Relaxed structures from a DFT study of an O vacancy holding one H in amorphous In-Ga-Zn oxide (In:Ga:Zn = 5:1:3)

They can include metastable forms and reference structures, such as a clean host or a free molecule. Learned potentials proposed many of the starting structures, and made any amorphous part.

A periodic cell (Ga8HIn40O95Zn24, charge +1), relaxed in r2SCAN:
168
Lattice="12.9704 0 0 0 12.9704 0 0 0 12.9704" pbc="T T T"
O 5.752 4.242 0.043
O 10.756 7.058 0.045
O 10.394 2.793 0.213
O 0.25 4.528 0.261
Zn 12.17 11.207 0.433
O 10.521 10.078 0.505
In 11.063 4.97 0.579
Zn 4.058 4.396 0.871
O 7.562 1.589 1.046
O 2.917 6.029 0.961
O 11.02 12.816 0.951
O 2.276 0.691 1.103
Zn 4.328 0.722 1.146
In 1.153 2.702 1.096
In 7.447 4.343 1.145
In 4.077 7.795 1.109
O 5.87 8.942 1.233
In 2.819 11.137 1.26
O 2.58 9.12 1.501
O 4.768 11.805 1.5
Zn 7.504 7.861 1.627
Zn 9.355 2.143 1.7
O 0.68 11.245 1.752
In 6.566 10.751 1.982
In 0.556 9.003 2.108
Ga 10.175 9.771 2.219
O 7.342 6.118 2.299
O 10.482 5.348 2.549
O 12.892 1.774 2.62
O 8.415 9.316 2.641
O 8.107 3.414 2.834
O 4.43 4.424 2.777
In 11.413 0.215 2.875
O 4.921 1.376 2.909
O 1.809 3.79 2.874
O 0.664 7.027 2.856
In 1.391 0.148 3.025
Zn 6.965 1.614 2.97
O 7.02 12.489 3.034
In 2.395 5.837 3.083
O 11.514 8.801 3.058
O 4.274 7.145 3.158
O 9.744 1.277 3.415
Zn 5.7 5.756 3.366
O 10.368 11.256 3.356
O 2.94 11.795 3.453
In 3.595 2.778 3.739
In 11.758 6.531 3.766
In 4.91 12.4 3.872
In 8.829 5.09 4.016
O 5.58 10.356 4.018
In 8.684 12.37 4.183
O 0.847 9.694 4.305
O 12.774 12.442 4.282
In 0.417 2.958 4.446
O 2.068 1.525 4.475
In 4.806 8.498 4.639
O 12.279 4.675 4.745
In 8.65 8.816 4.716
In 11.899 10.438 4.737
O 6.768 5.157 4.839
O 9.713 6.899 4.857
O 7.417 1.418 5.031
O 6.822 7.989 5.005
Zn 2.247 10.945 5.01
O 2.195 6.213 5.197
In 9.815 1.907 5.545
In 1.396 8.103 5.51
O 8.073 10.758 5.463
O 4.509 3.07 5.595
O 3.266 9.428 5.694
O 10.073 12.794 5.667
In 6.617 3.292 5.845
O 8.911 3.753 5.791
O 12.48 7.185 5.767
O 10.336 9.464 5.885
O 11.974 2.01 5.965
Zn 6.216 10.704 5.982
O 5.188 12.473 5.994
In 0.006 0.209 6.304
O 1.489 3.589 6.263
In 6.662 6.555 6.496
O 4.653 7.262 6.488
Zn 10.725 7.606 6.516
O 1.91 12.186 6.492
In 0.182 5.24 6.573
Zn 6.822 0.449 6.694
O 12.323 11.198 6.723
Ga 3.135 3.038 6.806
Zn 3.222 6.045 6.839
In 9.666 11.222 6.95
Zn 3.714 12.656 7.376
O 6.755 4.743 7.549
O 1.55 8.802 7.526
O 6.782 2.116 7.742
O 5.78 9.954 7.72
O 9.665 1.81 7.783
In 3.779 9.13 7.819
O 7.913 12.216 7.85
O 3.047 1.561 7.869
Zn 8.436 3.399 7.878
In 1.033 10.813 7.935
O 3.59 4.478 7.968
O 1.421 6.163 8.087
O 7.803 7.411 8.074
O 12.046 4.457 8.247
In 11.568 2.454 8.296
O 0.164 1.025 8.445
O 10.869 7.594 8.377
O 3.002 10.994 8.679
O 10.533 11.895 8.665
Zn 5.273 4.574 8.806
Zn 6.457 8.466 8.934
O 4.954 12.802 8.995
Ga 1.74 1.663 9.124
O 4.654 7.764 9.188
In 0.666 7.877 9.207
O 9.243 4.409 9.293
Zn 2.142 4.839 9.304
Zn 7.871 5.851 9.314
In 6.572 11.346 9.261
In 9.194 0.375 9.388
Zn 5.94 1.466 9.364
Zn 9.383 8.463 9.412
In 10.996 5.817 9.54
H 1.441 3.26 9.685
O 0.24 10.065 9.729
O 7.766 9.622 10.107
O 7.287 0.178 10.327
O 10.633 1.833 10.333
O 4.881 2.909 10.312
O 6.259 5.353 10.259
In 11.524 11.149 10.263
O 9.224 6.807 10.456
O 2.237 8.427 10.513
In 3.712 11.902 10.48
O 2.539 0.918 10.662
O 12.457 7.046 10.665
Ga 3.688 7.33 10.694
O 5.273 10.598 10.778
O 2.816 5.671 10.881
O 10.563 9.346 10.904
In 9.449 3.459 11.223
O 7.561 2.642 11.333
Ga 6.21 3.871 11.295
O 11.249 4.597 11.28
O 9.835 12.265 11.273
Zn 1.389 9.821 11.514
Ga 3.738 2.116 11.556
Zn 12.682 3.473 11.571
O 12.626 12.181 11.712
Ga 11.733 8.212 11.943
In 6.214 9.304 12.043
In 9.049 10.433 12.042
O 4.763 7.759 12.106
O 2.446 11.381 12.091
Zn 1.336 0.135 12.195
In 11.206 0.859 12.173
Ga 9.068 6.873 12.247
O 4.898 0.864 12.286
O 0.224 1.835 12.29
In 7.049 0.528 12.355
Zn 1.793 5.426 12.469
O 8.826 5.085 12.734
O 8.054 8.326 12.722
O 2.888 3.218 12.773
O 0.067 9.169 12.84
O 7.303 11.23 12.927

A periodic cell (Ga8HIn40O95Zn24, charge +1), relaxed in HSE06:
168
Lattice="12.9704 0 0 0 12.9704 0 0 0 12.9704" pbc="T T T"
O 10.771 7.049 0.03
O 5.775 4.245 0.052
O 10.404 2.803 0.203
O 0.251 4.522 0.257
Zn 12.174 11.213 0.438
O 10.511 10.108 0.523
In 11.063 4.969 0.576
Zn 4.076 4.39 0.883
O 2.944 6.036 0.974
O 11.07 12.844 0.956
O 2.264 0.699 1.117
O 7.597 1.467 1.07
In 1.154 2.704 1.097
In 7.456 4.43 1.145
In 4.083 7.811 1.115
Zn 4.313 0.707 1.16
O 5.871 8.957 1.225
In 2.802 11.126 1.268
O 2.574 9.115 1.496
O 4.74 11.791 1.508
Zn 7.514 7.898 1.628
Zn 9.341 2.142 1.68
O 0.689 11.225 1.755
In 6.538 10.761 1.974
In 0.554 8.995 2.11
Ga 10.188 9.784 2.233
O 7.334 6.158 2.305
O 10.499 5.344 2.548
O 12.909 1.788 2.631
O 8.435 9.327 2.66
O 8.112 3.433 2.779
O 4.443 4.418 2.787
O 0.654 7.019 2.838
In 11.423 0.243 2.878
O 4.907 1.359 2.925
O 1.827 3.797 2.865
In 1.402 0.164 3.033
Zn 6.959 1.595 2.959
In 2.393 5.847 3.077
O 11.53 8.819 3.056
O 7.002 12.452 3.068
O 4.283 7.155 3.156
O 9.747 1.275 3.415
Zn 5.704 5.758 3.375
O 10.386 11.275 3.36
O 2.931 11.806 3.463
In 3.606 2.783 3.743
In 11.769 6.519 3.765
In 4.901 12.388 3.884
In 8.847 5.074 4.014
O 5.551 10.342 4.024
In 8.693 12.356 4.161
O 0.836 9.68 4.331
O 12.781 12.455 4.27
In 0.433 2.974 4.439
O 2.071 1.546 4.471
O 12.296 4.675 4.746
In 4.807 8.483 4.654
In 8.652 8.81 4.716
In 11.904 10.458 4.738
O 6.799 5.153 4.833
O 9.715 6.897 4.834
O 7.388 1.446 5.012
O 6.828 8.005 5.037
Zn 2.25 10.925 5.009
O 2.212 6.245 5.171
In 9.832 1.9 5.539
In 1.383 8.098 5.531
O 8.077 10.754 5.455
O 4.507 3.086 5.595
O 3.265 9.405 5.705
O 10.028 12.8 5.667
In 6.617 3.293 5.835
O 8.934 3.735 5.77
O 12.482 7.164 5.768
O 11.987 1.994 5.949
O 10.338 9.482 5.87
Zn 6.22 10.7 5.975
O 5.19 12.473 5.99
O 1.499 3.616 6.25
In 0.041 0.22 6.291
In 6.664 6.543 6.492
O 4.667 7.243 6.482
Zn 10.73 7.619 6.5
O 1.913 12.174 6.496
In 0.165 5.228 6.584
Zn 6.827 0.458 6.677
O 12.33 11.232 6.714
Ga 3.133 3.045 6.803
Zn 3.225 6.036 6.816
In 9.641 11.228 6.935
Zn 3.717 12.662 7.374
O 6.758 4.725 7.52
O 1.54 8.807 7.532
O 6.781 2.116 7.737
O 5.763 9.97 7.722
O 9.683 1.795 7.786
In 3.772 9.15 7.813
O 3.036 1.569 7.86
Zn 8.447 3.388 7.864
In 1.018 10.809 7.929
O 7.895 12.212 7.851
O 3.597 4.479 7.964
O 1.409 6.167 8.076
O 7.753 7.388 8.084
O 12.025 4.444 8.238
In 11.571 2.446 8.295
O 0.171 1.046 8.437
O 10.793 7.561 8.359
O 2.979 10.989 8.684
O 10.481 11.826 8.679
Zn 5.295 4.529 8.79
Zn 6.43 8.473 8.921
O 4.941 12.792 9.009
Ga 1.746 1.665 9.129
O 4.615 7.797 9.187
In 0.701 7.875 9.22
O 9.235 4.393 9.297
Zn 2.166 4.863 9.297
Zn 7.867 5.839 9.319
In 6.566 11.348 9.265
In 9.201 0.355 9.386
Zn 5.942 1.448 9.355
Zn 9.356 8.451 9.426
In 10.98 5.813 9.527
H 1.439 3.261 9.689
O 0.225 10.069 9.714
O 7.736 9.617 10.112
O 7.3 0.18 10.327
O 10.629 1.817 10.335
O 4.898 2.889 10.327
O 6.259 5.317 10.251
In 11.511 11.13 10.268
O 9.218 6.793 10.46
O 2.223 8.439 10.541
In 3.699 11.876 10.471
O 12.437 7.063 10.62
O 2.547 0.92 10.664
Ga 3.681 7.355 10.706
O 5.279 10.619 10.791
O 2.796 5.703 10.884
O 10.548 9.345 10.921
In 9.461 3.453 11.222
Ga 6.22 3.856 11.307
O 11.247 4.597 11.265
O 9.841 12.258 11.277
O 7.582 2.645 11.38
Zn 1.364 9.84 11.52
Ga 3.745 2.109 11.565
Zn 12.673 3.469 11.583
O 12.62 12.171 11.697
Ga 11.736 8.204 11.926
In 6.223 9.317 12.039
O 4.759 7.79 12.111
In 9.054 10.441 12.063
O 2.448 11.388 12.094
Zn 1.331 0.136 12.19
In 11.212 0.85 12.166
Ga 9.082 6.882 12.244
In 7.047 0.532 12.345
O 4.915 0.889 12.318
O 0.22 1.83 12.301
Zn 1.812 5.428 12.494
O 8.844 5.1 12.739
O 8.057 8.324 12.718
O 2.898 3.215 12.781
O 0.053 9.161 12.838
O 7.301 11.21 12.927

A periodic cell (Ga8HIn40O95Zn24, net moment 1 μB), relaxed in r2SCAN:
168
Lattice="12.9704 0 0 0 12.9704 0 0 0 12.9704" pbc="T T T"
O 10.855 7.027 0.017
O 5.791 4.349 0.099
O 10.391 2.835 0.271
O 0.343 4.645 0.367
Zn 12.211 11.216 0.4
In 11.219 4.913 0.505
O 10.594 10.045 0.505
O 11.009 12.787 0.91
In 1.113 2.79 1.029
Zn 4.098 4.361 0.955
O 2.992 6.019 0.999
O 2.307 0.758 1.062
O 7.554 1.586 1.096
In 7.529 4.414 1.143
In 4.142 7.775 1.121
Zn 4.346 0.764 1.15
In 2.9 11.118 1.21
O 5.923 8.943 1.267
O 2.662 9.119 1.536
O 4.824 11.84 1.461
Zn 7.554 7.876 1.646
Zn 9.336 2.208 1.72
O 0.756 11.252 1.673
In 6.595 10.768 1.986
In 0.622 9.003 2.07
Ga 10.216 9.776 2.215
O 7.378 6.146 2.347
O 10.499 5.37 2.492
O 12.87 1.812 2.57
O 8.463 9.327 2.666
In 11.386 0.262 2.814
O 8.101 3.452 2.849
In 1.388 0.15 2.88
O 1.839 3.76 2.913
O 4.425 4.389 2.875
O 0.716 7.042 2.855
O 4.886 1.394 2.955
Zn 6.955 1.656 3.006
O 11.569 8.82 3.046
In 2.43 5.829 3.094
O 7.022 12.512 3.058
O 4.329 7.13 3.179
O 10.39 11.267 3.338
O 9.725 1.296 3.408
Zn 5.727 5.718 3.386
O 2.976 11.848 3.384
In 11.775 6.561 3.7
In 3.537 2.745 3.845
In 4.939 12.409 3.88
In 8.874 5.108 4.027
O 5.606 10.362 4.02
O 12.785 12.409 4.114
O 0.915 9.71 4.245
In 8.705 12.329 4.153
In 0.372 3.014 4.381
O 1.901 1.447 4.517
In 4.874 8.477 4.649
O 12.266 4.719 4.715
In 8.712 8.827 4.745
In 11.96 10.442 4.703
O 6.793 5.16 4.876
O 9.759 6.924 4.863
Zn 2.36 10.9 4.91
O 7.404 1.5 5.045
O 6.882 8.019 5.069
O 2.203 6.223 5.222
In 9.746 1.914 5.526
In 1.447 8.147 5.496
O 8.126 10.758 5.487
O 10.039 12.834 5.63
O 4.44 3.019 5.706
O 12.516 7.255 5.7
O 3.332 9.408 5.682
O 8.964 3.802 5.807
In 6.56 3.318 5.902
O 10.416 9.504 5.896
In 0.328 0.26 5.977
O 12.059 1.955 5.97
Zn 6.264 10.698 5.98
O 5.271 12.49 5.989
O 1.47 3.619 6.223
O 2.088 12.142 6.385
In 0.259 5.347 6.497
In 6.692 6.556 6.532
O 4.687 7.238 6.486
Zn 10.793 7.623 6.528
O 12.43 11.354 6.608
Zn 6.888 0.464 6.707
Ga 3.051 3.07 6.933
Zn 3.237 6.08 6.895
In 9.767 11.276 6.946
Zn 3.811 12.667 7.369
O 1.538 8.939 7.477
O 6.698 4.745 7.588
O 5.809 10.001 7.727
O 2.89 1.497 7.848
O 9.719 1.869 7.759
O 6.845 2.123 7.758
In 3.781 9.189 7.846
Zn 8.459 3.439 7.886
In 1.059 10.966 7.943
O 7.993 12.242 7.868
In 11.603 2.646 8.027
O 11.945 4.667 8.039
O 3.519 4.502 8.065
O 1.466 6.271 8.067
O 7.848 7.416 8.091
O 10.958 7.659 8.39
O 10.662 11.982 8.632
O 3.059 11.066 8.675
Zn 5.222 4.647 8.88
Zn 6.511 8.513 8.922
O 5.013 12.872 8.992
Ga 1.614 1.126 9.092
In 0.636 7.98 9.136
O 4.711 7.821 9.168
O 0.077 2.012 9.321
O 9.252 4.443 9.306
In 6.628 11.391 9.268
In 9.256 0.397 9.396
Zn 6.01 1.526 9.405
Zn 2.064 5.01 9.422
Zn 7.899 5.883 9.363
Zn 9.445 8.486 9.413
In 11.055 5.836 9.571
O 0.246 10.115 9.699
O 7.811 9.639 10.104
O 7.331 0.221 10.344
O 4.919 2.969 10.325
O 6.275 5.421 10.293
In 11.536 11.17 10.278
H 1.406 3.868 10.364
O 2.294 8.553 10.368
O 10.444 1.792 10.451
O 9.293 6.834 10.46
In 3.773 11.953 10.495
O 12.544 7.06 10.64
O 2.586 0.917 10.699
Ga 3.728 7.46 10.686
O 5.338 10.663 10.786
O 2.941 5.821 10.944
O 10.624 9.332 10.912
Zn 12.916 3.293 10.973
In 9.479 3.491 11.239
O 11.389 4.475 11.216
O 9.862 12.19 11.249
Ga 6.216 3.95 11.346
O 7.551 2.709 11.403
Ga 3.744 2.175 11.539
Zn 1.422 9.871 11.454
O 12.664 12.212 11.705
Ga 11.813 8.204 11.929
O 4.777 7.906 12.108
In 6.274 9.369 12.066
In 9.103 10.413 12.061
O 2.489 11.4 12.08
Zn 1.346 0.189 12.219
In 11.23 0.921 12.188
O 4.923 0.934 12.292
O 0.201 1.881 12.312
Ga 9.153 6.899 12.258
In 7.07 0.619 12.352
Zn 1.853 5.426 12.455
O 8.863 5.119 12.696
O 8.115 8.334 12.741
O 2.938 3.259 12.793
O 0.151 9.167 12.813
O 7.352 11.211 12.95

A periodic cell (Ga8HIn40O95Zn24, net moment 1 μB), relaxed in HSE06:
168
Lattice="12.9704 0 0 0 12.9704 0 0 0 12.9704" pbc="T T T"
O 10.875 7.01 0.002
O 7.35 11.103 -0.001
O 5.805 4.367 0.113
O 10.411 2.853 0.276
O 0.341 4.631 0.368
Zn 12.216 11.217 0.41
In 11.228 4.91 0.508
O 10.595 10.06 0.531
O 11.054 12.806 0.925
In 1.107 2.787 1.023
Zn 4.108 4.358 0.972
O 3.008 6.021 1.014
O 2.296 0.782 1.071
O 7.6 1.488 1.119
In 7.54 4.485 1.145
In 4.144 7.778 1.129
Zn 4.334 0.747 1.163
In 2.893 11.097 1.216
O 5.912 8.93 1.289
O 2.654 9.107 1.526
O 4.8 11.825 1.462
Zn 9.338 2.217 1.713
Zn 7.562 7.9 1.654
O 0.776 11.239 1.673
In 6.565 10.767 1.975
In 0.623 8.991 2.073
Ga 10.23 9.773 2.234
O 7.377 6.169 2.363
O 10.513 5.371 2.498
O 12.887 1.819 2.576
O 8.488 9.326 2.692
In 11.397 0.284 2.825
O 8.108 3.466 2.805
O 0.709 7.032 2.835
In 1.399 0.153 2.874
O 1.859 3.764 2.913
O 4.443 4.372 2.885
O 4.884 1.375 2.971
Zn 6.961 1.636 3.003
O 11.59 8.827 3.05
In 2.422 5.836 3.096
O 7.013 12.473 3.087
O 4.321 7.125 3.188
O 10.413 11.274 3.344
O 9.725 1.282 3.409
Zn 5.729 5.716 3.4
O 2.976 11.852 3.389
In 11.784 6.556 3.7
In 3.548 2.742 3.842
In 4.935 12.397 3.889
In 8.888 5.096 4.025
O 5.578 10.35 4.03
In 8.719 12.287 4.127
O 12.797 12.41 4.094
O 0.912 9.696 4.262
In 0.391 3.023 4.371
O 1.909 1.454 4.505
O 12.301 4.726 4.705
In 4.876 8.458 4.658
In 11.97 10.449 4.707
O 9.758 6.921 4.847
In 8.709 8.814 4.75
O 6.818 5.141 4.875
Zn 2.37 10.881 4.908
O 7.391 1.533 5.04
O 6.883 8.019 5.08
O 2.194 6.243 5.216
In 9.715 1.895 5.516
In 1.439 8.152 5.524
O 8.123 10.746 5.487
O 9.982 12.833 5.636
O 4.427 3.022 5.706
O 12.517 7.255 5.698
O 3.335 9.383 5.694
O 9.005 3.793 5.791
In 0.365 0.256 5.944
O 12.084 1.928 5.929
In 6.542 3.317 5.905
O 10.416 9.522 5.881
Zn 6.259 10.697 5.976
O 5.273 12.496 5.985
O 1.462 3.625 6.227
O 2.095 12.132 6.382
In 0.268 5.36 6.487
In 6.694 6.539 6.521
O 4.704 7.206 6.466
Zn 10.791 7.632 6.514
O 12.447 11.381 6.591
Zn 6.896 0.464 6.696
Ga 3.04 3.071 6.932
Zn 3.24 6.08 6.885
In 9.735 11.273 6.938
Zn 3.808 12.679 7.369
O 1.535 8.957 7.489
O 6.697 4.726 7.567
O 6.859 2.122 7.746
O 5.79 10.026 7.732
O 2.868 1.503 7.847
O 9.771 1.867 7.761
In 3.774 9.226 7.841
In 11.656 2.66 7.932
Zn 8.492 3.431 7.866
In 1.042 10.981 7.945
O 7.98 12.24 7.886
O 11.942 4.678 8.008
O 3.519 4.499 8.058
O 1.468 6.286 8.059
O 7.792 7.394 8.091
O 10.865 7.635 8.373
O 10.623 11.917 8.638
O 3.038 11.071 8.68
Zn 5.233 4.628 8.861
Zn 6.48 8.522 8.905
O 5.003 12.864 9.006
Ga 1.603 1.123 9.101
O 4.664 7.858 9.158
In 0.692 7.99 9.16
O 0.057 2.012 9.29
O 9.242 4.434 9.308
In 6.627 11.398 9.29
In 9.276 0.381 9.396
Zn 5.997 1.523 9.374
Zn 2.078 5.023 9.417
Zn 7.897 5.876 9.361
Zn 9.412 8.478 9.435
In 11.041 5.839 9.544
O 0.233 10.12 9.691
O 7.779 9.628 10.101
O 7.34 0.255 10.346
O 4.933 2.968 10.333
O 6.259 5.427 10.28
In 11.519 11.148 10.287
H 1.412 3.857 10.351
O 2.286 8.576 10.414
O 10.391 1.761 10.51
O 9.288 6.815 10.464
In 3.759 11.929 10.483
O 12.526 7.08 10.592
O 2.595 0.922 10.699
Ga 3.724 7.485 10.697
O 5.341 10.683 10.801
O 2.926 5.852 10.942
O 10.61 9.323 10.935
Zn 12.897 3.28 10.953
In 9.499 3.504 11.24
O 11.391 4.486 11.191
O 9.864 12.158 11.251
Ga 6.201 3.983 11.354
Ga 3.738 2.187 11.54
O 7.558 2.77 11.451
Zn 1.394 9.9 11.472
O 12.657 12.198 11.7
Ga 11.82 8.191 11.915
O 4.777 7.928 12.116
In 6.285 9.371 12.071
In 9.112 10.407 12.096
O 2.495 11.414 12.087
Zn 1.343 0.19 12.215
In 11.235 0.91 12.198
In 7.065 0.774 12.306
O 4.939 1.006 12.331
O 0.197 1.876 12.306
Ga 9.171 6.896 12.256
Zn 1.875 5.408 12.471
O 8.882 5.123 12.704
O 8.117 8.304 12.746
O 2.935 3.277 12.79
O 0.14 9.155 12.818

A periodic cell (Ga8HIn40O95Zn24, charge -1), relaxed in r2SCAN:
168
Lattice="12.9704 0 0 0 12.9704 0 0 0 12.9704" pbc="T T T"
O 10.793 7.053 0.026
O 5.78 4.282 0.082
O 10.351 2.818 0.284
O 0.326 4.576 0.251
In 11.141 4.948 0.534
O 10.557 10.099 0.533
Zn 12.19 11.232 0.459
Zn 4.098 4.313 0.954
O 3.015 6.003 0.99
O 11.01 12.832 1
O 2.268 0.698 1.091
Zn 4.303 0.727 1.11
O 7.562 1.559 1.076
In 1.142 2.724 1.098
In 7.5 4.386 1.149
In 4.148 7.785 1.104
O 5.911 8.967 1.237
In 2.854 11.108 1.232
O 2.625 9.087 1.493
O 4.801 11.815 1.453
Zn 7.525 7.864 1.603
O 0.719 11.215 1.737
Zn 9.346 2.144 1.773
In 6.593 10.765 1.993
In 0.58 8.96 2.072
Ga 10.164 9.817 2.239
O 7.355 6.139 2.313
O 10.491 5.313 2.508
O 12.912 1.756 2.633
O 8.417 9.311 2.642
O 0.615 6.953 2.744
O 8.096 3.418 2.84
O 4.495 4.373 2.846
In 11.413 0.213 2.925
O 4.884 1.369 2.889
O 1.848 3.786 2.876
In 1.407 0.125 3.013
Zn 6.908 1.633 2.971
O 11.511 8.817 3.046
In 2.39 5.848 3.068
O 7.024 12.486 3.054
O 4.316 7.123 3.152
Zn 5.741 5.743 3.397
O 10.326 11.279 3.401
O 2.966 11.764 3.398
O 9.787 1.329 3.513
In 11.759 6.481 3.743
In 3.626 2.776 3.841
In 4.91 12.408 3.875
O 5.569 10.345 4.021
In 8.865 5.028 4.053
O 0.887 9.599 4.246
O 12.795 12.351 4.243
In 8.665 12.474 4.254
In 0.47 2.933 4.448
O 2.109 1.49 4.458
In 4.8 8.469 4.649
O 12.233 4.612 4.744
In 8.614 8.783 4.702
In 11.909 10.33 4.686
O 9.717 6.841 4.845
O 6.807 5.106 4.868
Zn 2.266 10.874 4.936
O 7.268 1.41 4.997
O 6.803 7.944 5.01
O 2.211 6.262 5.147
O 8.07 10.768 5.443
In 1.397 8.107 5.587
In 10.073 1.941 5.673
O 12.472 7.165 5.737
O 3.291 9.4 5.709
O 10.084 12.817 5.737
O 4.48 2.989 5.753
O 8.95 3.676 5.838
O 10.284 9.382 5.834
O 12.188 1.895 5.931
In 6.62 3.262 5.926
Zn 6.21 10.718 5.963
O 5.153 12.471 5.999
O 1.56 3.71 6.169
In 12.948 0.013 6.308
O 1.929 12.073 6.392
In 6.621 6.511 6.517
O 4.617 7.189 6.488
Zn 10.712 7.569 6.523
In 0.115 5.219 6.581
Zn 6.791 0.443 6.692
O 12.275 11.003 6.652
Zn 3.173 5.957 6.817
Ga 3.043 2.977 6.933
In 9.681 11.149 6.907
Zn 3.644 12.665 7.371
O 6.669 4.713 7.582
O 1.573 8.838 7.56
O 5.811 9.97 7.704
O 6.959 2.086 7.786
In 3.797 9.152 7.837
O 7.914 12.243 7.817
O 2.694 1.463 7.875
O 9.95 1.831 7.865
Zn 8.597 3.344 7.905
O 7.808 7.374 8.032
In 1.046 10.865 8.013
O 3.491 4.443 8.066
O 1.393 6.186 8.063
O 11.864 4.544 8.153
O 10.889 7.628 8.383
In 11.838 2.481 8.629
O 0.271 12.774 8.604
O 3.068 11.013 8.682
O 10.339 11.617 8.745
Zn 5.202 4.606 8.858
Zn 6.539 8.503 8.905
O 4.966 12.898 8.964
Ga 1.27 1.31 9.081
O 4.734 7.82 9.183
In 0.667 7.893 9.216
In 6.577 11.392 9.232
Zn 7.849 5.865 9.321
In 9.253 0.348 9.368
Zn 6.035 1.506 9.396
O 9.19 4.421 9.355
Zn 2.074 4.963 9.409
Zn 9.48 8.549 9.455
In 10.977 5.833 9.573
O 0.266 9.985 9.799
O 7.786 9.646 10.103
In 11.661 11.25 10.227
O 7.339 0.183 10.335
O 4.896 2.93 10.303
H 1.21 3.872 10.3
O 6.238 5.389 10.287
O 10.56 1.81 10.426
O 9.225 6.859 10.441
O 2.289 8.417 10.495
In 3.728 11.987 10.472
O 2.445 0.945 10.636
O 12.471 7.031 10.669
Ga 3.783 7.382 10.693
O 5.312 10.699 10.788
O 2.999 5.722 10.921
O 10.637 9.4 10.928
In 9.444 3.455 11.267
Ga 6.192 3.907 11.323
O 11.285 4.534 11.286
O 9.922 12.301 11.285
O 7.528 2.657 11.373
Zn 0.004 3.622 11.406
Ga 3.676 2.132 11.473
Zn 1.442 9.809 11.514
O 12.659 12.216 11.778
Ga 11.772 8.226 11.937
In 6.281 9.385 12.028
In 9.133 10.498 12.032
O 4.835 7.848 12.105
O 2.478 11.384 12.081
Zn 1.348 0.185 12.221
O 4.858 0.875 12.23
In 11.231 0.929 12.25
Ga 9.102 6.902 12.239
O 0.19 1.906 12.329
In 7.033 0.555 12.353
Zn 1.929 5.4 12.467
O 8.825 5.117 12.703
O 8.097 8.354 12.725
O 2.922 3.221 12.779
O 0.118 9.142 12.849
O 7.359 11.244 12.93
